Relaxed structures from a DFT study of SiMe3(OEt) adsorbed on amorphous SiO2 with 4.1 Si-CH3 per nm²

They can include metastable forms and reference structures, such as a clean host or a free molecule. Learned potentials proposed many of the starting structures, and made any amorphous part.

A slab (C11H38O55Si30), relaxed in r2SCAN+rVV10 with the first 34 atoms held:
134
Lattice="12.0481 0 0 -0.1842 12.0409 0 0 0 35" pbc="T T F"
H 6.495 8.504 5
H 1.397 2.37 5.221
H 5.891 4.253 5.189
H 11.44 11.547 5.236
O 0.269 11.591 5.618
O 0.771 2.226 5.933
O 8.161 3.645 6.092
H 10.633 4.226 6.212
Si 6.606 3.958 6.436
Si 6.571 8.685 6.449
Si 0.771 0.764 6.654
O 7.192 10.182 6.744
H 2.94 4.14 6.884
Si 9.444 3.98 7.027
O 5.941 2.668 7.147
O 7.549 7.546 7.092
O 5.076 8.57 7.086
O 2.237 0.405 7.21
O 6.488 5.182 7.481
O 9.145 0.083 7.704
O 11.695 0.874 7.784
O 9.067 5.368 7.81
O 3.884 10.753 7.875
O 9.703 2.679 7.951
Si 7.654 6.183 7.968
Si 7.948 10.878 8
Si 3.326 0.06 8.346
Si 10.2 1.178 8.301
Si 4.285 9.267 8.312
O 8.806 9.659 8.647
O 2.967 8.441 8.835
O 6.863 11.426 9.101
O 5.329 9.28 9.562
O 2.308 11.819 9.685
Si 2.996 4.307 8.334
O 2.988 5.9 8.487
O 4.469 1.166 8.661
Si 5.361 2.518 8.673
O 4.367 3.745 8.982
O 1.778 3.633 9.171
O 7.318 6.454 9.525
Si 2.844 7.035 9.598
O 6.498 2.627 9.847
O 10.334 1.075 9.899
Si 9.224 9.474 10.201
O 1.416 6.82 10.342
O 10.714 10.015 10.419
O 11.695 3.262 10.563
O 4.14 7.041 10.585
Si 1.26 3.339 10.679
O 9.035 7.963 10.714
Si 7.113 11.451 10.712
O 9.019 3.136 10.828
Si 10.437 2.318 10.934
Si 4.977 8.406 10.918
O 7.946 0.833 11.031
Si 7.579 2.393 11.043
Si 7.69 7.086 10.962
Si 2.027 0.326 11.127
O 8.211 10.349 11.093
O 1.969 1.962 11.213
O 0.34 11.855 11.325
H 4.287 4.418 11.536
O 6.417 7.967 11.514
O 1.603 4.594 11.684
Si 11.495 10.58 11.712
Si 1.148 6.163 11.807
O 3.972 9.267 11.848
O 5.902 11.243 11.764
O 8.023 5.984 12.074
O 0.411 9.348 12.122
O 2.791 11.68 12.252
O 10.756 1.748 12.4
O 11.701 6.232 12.443
O 7.107 2.663 12.578
C 4.598 4.575 12.57
H 5.684 4.654 12.576
O 1.953 7.186 12.808
H 4.177 5.523 12.909
Si 3.388 10.324 12.935
O 10.472 11.138 12.853
H 4.487 2.469 13.028
H 10.388 4.343 13.192
H 8.882 3.512 13.283
Si 1.183 8.557 13.306
C 4.148 3.423 13.44
Si 6.011 11.189 13.428
Si 10.363 0.597 13.477
H 3.053 3.384 13.48
Si 8.55 5.885 13.626
H 7.064 9.037 13.7
H 8.307 10.277 13.706
O 8.789 0.835 13.777
C 9.46 4.284 13.76
Si 7.434 1.748 13.933
O 9.69 7.041 13.936
O 2.279 9.586 13.865
O 6.25 0.655 13.996
Si 11.277 6.716 13.984
C 7.303 10.043 14.046
O 4.566 10.678 13.95
O 0.042 8.097 14.349
H 6.347 5.416 14.643
H 6.69 7.143 14.587
H 0.389 0.674 14.774
O 4.694 3.527 14.76
H 9.69 3.994 14.781
C 7.132 6.162 14.775
H 11.927 4.489 14.898
H 2.891 6.1 14.916
C 11.375 0.794 14.998
H 7.287 10.042 15.139
H 1.656 3.064 15.263
C 11.814 5.502 15.276
H 11.237 1.781 15.444
C 7.498 2.637 15.543
H 7.27 3.694 15.483
H 11.108 0.042 15.744
H 0.726 5.823 15.677
C 3.417 5.881 15.848
H 7.463 6.144 15.816
H 4.343 6.461 15.838
H 8.477 2.504 16.007
Si 3.801 4.063 16.045
H 11.105 5.474 16.107
H 6.747 2.179 16.186
C 2.244 3.04 16.183
H 2.499 1.995 16.38
H 2.807 6.254 16.676
H 1.598 3.388 16.992
H 5.795 4.352 17.494
C 4.841 3.827 17.57
H 5.049 2.773 17.764
H 4.314 4.225 18.441

A slab (C11H38O55Si30), relaxed in r2SCAN+rVV10 with the first 34 atoms held:
134
Lattice="12.0481 0 0 -0.1842 12.0409 0 0 0 35" pbc="T T F"
H 6.495 8.504 5
H 1.397 2.37 5.221
H 5.891 4.253 5.189
H 11.44 11.547 5.236
O 0.269 11.591 5.618
O 0.771 2.226 5.933
O 8.161 3.645 6.092
H 10.633 4.226 6.212
Si 6.606 3.958 6.436
Si 6.571 8.685 6.449
Si 0.771 0.764 6.654
O 7.192 10.182 6.744
H 2.94 4.14 6.884
Si 9.444 3.98 7.027
O 5.941 2.668 7.147
O 7.549 7.546 7.092
O 5.076 8.57 7.086
O 2.237 0.405 7.21
O 6.488 5.182 7.481
O 9.145 0.083 7.704
O 11.695 0.874 7.784
O 9.067 5.368 7.81
O 3.884 10.753 7.875
O 9.703 2.679 7.951
Si 7.654 6.183 7.968
Si 7.948 10.878 8
Si 3.326 0.06 8.346
Si 10.2 1.178 8.301
Si 4.285 9.267 8.312
O 8.806 9.659 8.647
O 2.967 8.441 8.835
O 6.863 11.426 9.101
O 5.329 9.28 9.562
O 2.308 11.819 9.685
Si 2.994 4.304 8.336
O 2.978 5.898 8.488
O 4.469 1.165 8.66
Si 5.356 2.52 8.666
O 4.365 3.746 8.985
O 1.777 3.621 9.169
O 7.328 6.459 9.525
Si 2.845 7.033 9.6
O 6.516 2.631 9.811
O 10.333 1.084 9.902
Si 9.229 9.486 10.202
O 1.418 6.826 10.348
O 10.71 10.046 10.434
O 11.713 3.262 10.592
O 4.146 7.03 10.584
Si 1.284 3.336 10.688
O 9.044 7.976 10.716
Si 7.108 11.453 10.71
O 9.022 3.135 10.836
Si 10.445 2.323 10.944
Si 4.979 8.401 10.918
Si 7.57 2.408 11.025
Si 7.703 7.092 10.961
Si 2.035 0.319 11.133
O 7.918 0.841 11.059
O 8.214 10.361 11.092
O 1.989 1.956 11.218
O 0.346 11.862 11.359
O 6.424 7.963 11.514
O 1.657 4.599 11.675
Si 11.469 10.609 11.744
O 5.893 11.21 11.747
Si 1.167 6.157 11.812
O 3.967 9.25 11.848
O 8.057 5.986 12.062
O 0.356 9.361 12.172
O 2.816 11.663 12.235
O 10.75 1.759 12.417
O 7.038 2.72 12.534
O 11.718 6.2 12.453
O 1.95 7.195 12.811
Si 3.388 10.311 12.939
O 10.425 11.184 12.863
H 10.402 4.319 13.171
H 8.922 3.449 13.289
Si 1.167 8.555 13.318
Si 6.011 11.174 13.407
Si 10.317 0.638 13.509
Si 8.564 5.843 13.614
C 9.48 4.246 13.747
H 7.123 9.062 13.734
H 8.335 10.331 13.699
O 8.748 0.955 13.814
H 3.689 1.568 13.764
O 6.208 0.658 13.932
Si 7.346 1.797 13.883
H 1.392 2.553 13.928
O 2.275 9.577 13.863
O 4.587 10.629 13.946
Si 11.306 6.674 14.002
O 9.712 6.974 13.981
C 7.338 10.084 14.05
H 2.631 3.776 14.216
O 0.046 8.068 14.373
H 6.303 5.397 14.45
C 2.186 2.86 14.612
H 6.71 7.105 14.587
C 3.234 1.776 14.734
C 7.101 6.093 14.714
H 9.736 3.97 14.768
H 0.28 0.581 14.929
H 11.902 4.432 14.939
C 11.265 0.786 15.071
H 7.326 10.113 15.143
O 2.665 0.559 15.214
C 11.906 5.467 15.271
H 4.043 2.107 15.398
H 11.164 1.787 15.498
C 7.151 2.732 15.456
H 6.139 3.138 15.514
H 0.884 5.734 15.531
H 1.739 3.079 15.583
H 7.851 3.541 15.627
H 10.877 0.07 15.8
H 7.345 5.961 15.769
H 11.312 5.539 16.185
H 7.258 2.007 16.267
H 2.254 9.724 16.429
H 4.922 11.136 16.546
H 0.735 10.598 16.602
Si 2.859 0.086 16.791
C 1.757 10.524 16.98
H 5.237 0.782 17.052
C 4.485 11.9 17.191
H 1.087 1.556 17.73
H 2.662 2.35 17.819
C 2.149 1.392 17.93
H 1.706 10.235 18.032
H 4.615 11.588 18.231
H 2.248 1.09 18.976

A slab (C11H38O55Si30), relaxed in r2SCAN+rVV10 with the first 34 atoms held:
134
Lattice="12.0481 0 0 -0.1842 12.0409 0 0 0 35" pbc="T T F"
H 6.495 8.504 5
H 1.397 2.37 5.221
H 5.891 4.253 5.189
H 11.44 11.547 5.236
O 0.269 11.591 5.618
O 0.771 2.226 5.933
O 8.161 3.645 6.092
H 10.633 4.226 6.212
Si 6.606 3.958 6.436
Si 6.571 8.685 6.449
Si 0.771 0.764 6.654
O 7.192 10.182 6.744
H 2.94 4.14 6.884
Si 9.444 3.98 7.027
O 5.941 2.668 7.147
O 7.549 7.546 7.092
O 5.076 8.57 7.086
O 2.237 0.405 7.21
O 6.488 5.182 7.481
O 9.145 0.083 7.704
O 11.695 0.874 7.784
O 9.067 5.368 7.81
O 3.884 10.753 7.875
O 9.703 2.679 7.951
Si 7.654 6.183 7.968
Si 7.948 10.878 8
Si 3.326 0.06 8.346
Si 10.2 1.178 8.301
Si 4.285 9.267 8.312
O 8.806 9.659 8.647
O 2.967 8.441 8.835
O 6.863 11.426 9.101
O 5.329 9.28 9.562
O 2.308 11.819 9.685
Si 2.995 4.307 8.334
O 2.99 5.901 8.484
O 4.469 1.165 8.659
Si 5.355 2.519 8.665
O 4.363 3.744 8.986
O 1.774 3.631 9.165
O 7.331 6.454 9.528
Si 2.848 7.032 9.598
O 6.511 2.627 9.814
O 10.335 1.086 9.9
Si 9.223 9.485 10.204
O 1.421 6.818 10.343
O 10.704 10.042 10.439
O 11.706 3.276 10.58
O 4.145 7.033 10.588
Si 1.276 3.342 10.681
O 9.043 7.974 10.716
Si 7.106 11.458 10.711
O 9.017 3.145 10.816
Si 10.44 2.334 10.931
Si 4.983 8.401 10.919
Si 7.572 2.411 11.022
Si 7.705 7.087 10.965
Si 2.024 0.32 11.129
O 7.926 0.844 11.057
O 8.204 10.358 11.093
O 1.972 1.955 11.205
O 0.339 11.854 11.354
O 6.425 7.96 11.514
O 1.661 4.594 11.677
Si 11.462 10.604 11.749
O 5.887 11.233 11.748
Si 1.177 6.157 11.812
O 3.978 9.259 11.853
O 8.064 5.991 12.075
O 0.344 9.358 12.191
O 2.795 11.673 12.249
O 10.737 1.768 12.4
O 7.053 2.725 12.534
O 11.733 6.199 12.458
O 1.964 7.204 12.8
Si 3.384 10.316 12.934
O 10.418 11.188 12.862
H 10.416 4.324 13.147
H 8.943 3.446 13.283
Si 1.171 8.551 13.327
Si 5.996 11.201 13.409
Si 10.324 0.649 13.498
H 2.555 2.402 13.649
H 4.364 4.103 13.553
Si 8.585 5.841 13.625
C 9.502 4.244 13.737
H 7.089 9.078 13.717
H 8.311 10.338 13.708
O 8.757 0.954 13.828
O 6.207 0.684 13.939
Si 7.361 1.81 13.889
O 2.272 9.588 13.866
O 4.564 10.677 13.949
Si 11.332 6.648 14.018
O 9.74 6.962 13.996
C 7.31 10.093 14.049
H 2.886 4.81 14.216
C 3.673 4.078 14.4
O 0.071 8.044 14.391
H 6.317 5.429 14.47
C 3.086 2.691 14.561
H 6.768 7.123 14.635
H 3.884 1.952 14.712
C 7.135 6.099 14.738
H 0.355 0.757 14.777
H 9.779 3.964 14.751
H 0.022 4.409 14.877
C 11.339 0.833 15.012
H 7.29 10.107 15.142
H 4.208 4.381 15.304
C 11.938 5.418 15.264
H 11.182 1.809 15.475
C 7.172 2.751 15.455
H 6.192 3.23 15.472
O 2.149 2.66 15.637
H 0.862 5.754 15.632
H 11.097 0.06 15.744
H 7.923 3.506 15.659
H 7.385 5.941 15.788
H 11.27 5.366 16.127
H 3.462 11.965 16.14
H 7.193 2.018 16.267
H 1.75 11.63 16.378
C 2.8 0.096 16.811
Si 2.48 1.915 17.076
H 4.877 2.551 17.271
H 0.099 1.692 17.731
H 2.847 11.642 17.758
C 3.981 2.688 17.879
H 3.842 3.761 18.035
C 0.975 2.204 18.132
H 0.745 3.27 18.191
H 4.178 2.232 18.853
H 1.136 1.84 19.15

A slab (C11H38O55Si30), relaxed in r2SCAN+rVV10 with the first 34 atoms held:
134
Lattice="12.0481 0 0 -0.1842 12.0409 0 0 0 35" pbc="T T F"
H 6.495 8.504 5
H 1.397 2.37 5.221
H 5.891 4.253 5.189
H 11.44 11.547 5.236
O 0.269 11.591 5.618
O 0.771 2.226 5.933
O 8.161 3.645 6.092
H 10.633 4.226 6.212
Si 6.606 3.958 6.436
Si 6.571 8.685 6.449
Si 0.771 0.764 6.654
O 7.192 10.182 6.744
H 2.94 4.14 6.884
Si 9.444 3.98 7.027
O 5.941 2.668 7.147
O 7.549 7.546 7.092
O 5.076 8.57 7.086
O 2.237 0.405 7.21
O 6.488 5.182 7.481
O 9.145 0.083 7.704
O 11.695 0.874 7.784
O 9.067 5.368 7.81
O 3.884 10.753 7.875
O 9.703 2.679 7.951
Si 7.654 6.183 7.968
Si 7.948 10.878 8
Si 3.326 0.06 8.346
Si 10.2 1.178 8.301
Si 4.285 9.267 8.312
O 8.806 9.659 8.647
O 2.967 8.441 8.835
O 6.863 11.426 9.101
O 5.329 9.28 9.562
O 2.308 11.819 9.685
Si 2.999 4.308 8.335
O 2.993 5.901 8.483
O 4.469 1.165 8.659
Si 5.358 2.517 8.668
O 4.366 3.743 8.986
O 1.776 3.636 9.167
O 7.322 6.458 9.524
Si 2.851 7.032 9.597
O 6.508 2.621 9.824
O 10.337 1.085 9.9
Si 9.222 9.481 10.204
O 1.425 6.817 10.345
O 10.702 10.04 10.439
O 11.702 3.281 10.575
O 4.145 7.034 10.589
Si 1.272 3.344 10.68
O 9.04 7.97 10.714
Si 7.106 11.454 10.712
O 9.016 3.139 10.819
Si 10.44 2.334 10.93
Si 4.981 8.403 10.919
Si 7.572 2.403 11.033
Si 7.698 7.088 10.961
Si 2.024 0.32 11.128
O 7.93 0.837 11.061
O 8.203 10.353 11.094
O 1.962 1.956 11.204
O 0.341 11.85 11.352
O 6.423 7.965 11.514
O 1.653 4.593 11.684
Si 11.463 10.601 11.746
Si 1.175 6.158 11.812
O 5.888 11.226 11.75
O 3.971 9.259 11.85
O 8.045 5.982 12.062
O 0.346 9.352 12.181
O 2.797 11.678 12.249
O 10.749 1.768 12.398
O 11.728 6.208 12.449
O 7.067 2.712 12.549
O 1.962 7.2 12.807
Si 3.386 10.32 12.933
O 10.428 11.186 12.867
H 10.413 4.332 13.126
H 3 2.717 13.349
H 8.933 3.462 13.256
Si 1.172 8.554 13.323
Si 6.005 11.188 13.413
Si 10.341 0.65 13.5
H 4.612 3.421 13.477
Si 8.57 5.843 13.609
C 9.5 4.252 13.716
H 7.1 9.057 13.698
H 8.316 10.323 13.717
O 8.782 0.958 13.846
O 6.238 0.663 13.949
Si 7.375 1.805 13.914
O 2.268 9.594 13.862
O 4.567 10.671 13.949
Si 11.304 6.671 13.996
O 9.715 6.987 13.958
C 7.312 10.069 14.045
C 3.767 3.038 14.054
H 2.899 4.978 14.395
O 0.063 8.051 14.384
H 6.317 5.413 14.54
H 4.1 2.167 14.62
H 9.769 3.961 14.728
H 6.778 7.114 14.669
H 0.393 0.723 14.751
C 7.148 6.089 14.752
H -0.049 4.435 14.866
C 11.384 0.833 15.002
C 3.217 4.1 14.974
H 7.283 10.07 15.138
C 11.87 5.441 15.262
H 11.243 1.812 15.464
C 7.2 2.735 15.487
H 6.228 3.229 15.542
H 2.337 3.715 15.506
H 4.21 7.568 15.643
H 11.139 0.07 15.743
H 7.971 3.471 15.69
H 0.782 5.778 15.651
H 7.452 5.93 15.788
H 2.496 7.208 15.822
O 4.215 4.485 15.918
H 11.177 5.39 16.106
H 7.229 1.986 16.284
C 3.449 7.239 16.355
Si 3.901 5.593 17.111
H 3.359 8.014 17.121
H 1.587 4.805 17.646
H 6.224 6.318 17.601
C 5.465 5.725 18.111
C 2.514 4.971 18.199
H 5.883 4.735 18.31
H 2.79 4.027 18.675
H 2.294 5.691 18.991
H 5.264 6.202 19.073

The free adsorbate (C5H14OSi), relaxed in r2SCAN+rVV10:
21
C5H14OSi
Si -0.084 -0.125 0.831
C -1.618 -1.163 1.073
H -2.293 -1.098 0.216
H -1.36 -2.215 1.214
H -2.179 -0.836 1.952
C -0.583 1.66 0.583
H -1.206 1.786 -0.306
H 0.293 2.303 0.471
H -1.158 2.028 1.436
C 1.073 -0.301 2.274
H 1.377 -1.341 2.405
H 1.976 0.294 2.125
H 0.602 0.03 3.202
C 1.004 0.386 -2.636
C 0.256 -0.631 -1.8
O 0.769 -0.666 -0.476
H 0.871 1.39 -2.231
H 2.07 0.157 -2.639
H 0.643 0.378 -3.666
H -0.819 -0.401 -1.8
H 0.367 -1.632 -2.229
